Relaxed surfaces of GePS3 (Pc)

Miller indices refer to the conventional cell with roughly a = 6.4 Å, b = 7.4 Å, c = 11.5 Å, beta = 123.1°. A slab's termination, or an adsorbate's site, needn't be the most stable one. Unless it was free, the lattice is the bulk crystal's, which may come from another functional.

A (010) slab (8 Ge, 8 P and 24 S atoms), relaxed in r2SCAN+rVV10:
40
Lattice="6.3981 0 0 -0.1103 9.576 0 0 0 29.4287" pbc="T T F"
S 1.26 1.369 6.938
S 4.469 2.086 7.564
P 6.177 1.278 8.313
Ge 2.955 0.39 8.384
S 5.813 9.057 9.233
S 0.791 4.452 9.343
P 0.572 2.56 9.96
Ge 3.081 4.754 10.299
S 2.305 1.603 10.464
S 2.448 7.101 10.459
S 5.657 2.306 11.486
S 5.471 6.329 11.537
Ge -0.108 9.57 11.675
P 3.757 7.322 11.991
S 3.974 9.206 12.647
S 2.605 4.276 12.715
Ge 6.116 5.125 13.636
P 2.901 6.076 13.626
S 1.222 1.344 14.4
S 1.207 6.928 14.351
S 4.366 6.132 15.028
S 4.461 2.14 15.078
Ge 2.972 0.337 15.792
P 6.155 1.288 15.803
S 5.749 9.064 16.714
S 0.83 4.418 16.782
P 0.614 2.534 17.437
Ge 3.146 4.782 17.753
S 2.328 1.541 17.892
S 2.403 7.094 17.943
S 5.702 2.313 18.97
S 5.449 6.391 18.965
Ge 6.225 9.542 19.13
P 3.716 7.348 19.468
S 3.935 9.24 20.086
S 2.669 4.269 20.195
Ge 6.099 5.178 21.045
P 2.922 6.066 21.116
S 1.215 6.874 21.864
S 4.404 6.157 22.49

A (010) slab (12 Ge, 12 P and 36 S atoms), relaxed in r2SCAN+rVV10 with the first 24 atoms held:
60
Lattice="6.3981 0 0 -0.1103 9.576 0 0 0 36.8712" pbc="T T F"
S 1.226 1.35 14.393
S 1.202 6.933 14.356
S 4.37 6.138 15.036
S 4.456 2.145 15.072
Ge 2.975 0.34 15.791
P 6.153 1.284 15.789
S 5.747 9.07 16.703
S 0.833 4.42 16.752
P 0.599 2.542 17.42
Ge 3.148 4.788 17.731
S 2.309 1.544 17.904
S 2.428 7.111 17.923
S 5.682 2.323 18.948
S 5.453 6.332 18.967
Ge 0.005 0 19.141
P 3.743 7.33 19.452
S 3.977 9.208 20.119
S 2.603 4.282 20.168
Ge 6.119 5.128 21.081
P 2.899 6.072 21.082
S 1.226 1.35 21.835
S 1.202 6.933 21.799
S 4.456 2.145 22.515
S 4.37 6.138 22.479
S 1.265 1.373 6.949
S 4.473 2.089 7.575
P 6.18 1.279 8.321
Ge 2.959 0.394 8.396
S 5.817 9.058 9.24
S 0.79 4.454 9.352
P 0.573 2.562 9.97
Ge 3.078 4.754 10.306
S 2.307 1.61 10.475
S 2.447 7.102 10.467
S 5.654 2.308 11.492
S 5.471 6.331 11.543
Ge -0.107 9.573 11.686
P 3.758 7.324 11.998
S 2.604 4.28 12.725
S 3.975 9.208 12.655
Ge 6.116 5.125 13.643
P 2.9 6.081 13.636
Ge 2.973 0.337 23.228
P 6.154 1.293 23.235
S 5.747 9.068 24.146
S 0.831 4.42 24.217
P 0.614 2.536 24.873
Ge 3.147 4.785 25.185
S 2.327 1.543 25.328
S 2.4 7.096 25.38
S 5.701 2.314 26.404
S 5.451 6.398 26.396
Ge 6.222 9.542 26.565
P 3.717 7.35 26.901
S 3.934 9.242 27.519
S 2.673 4.27 27.631
Ge 6.103 5.182 28.475
P 2.926 6.067 28.55
S 1.219 6.877 29.296
S 4.409 6.161 29.922
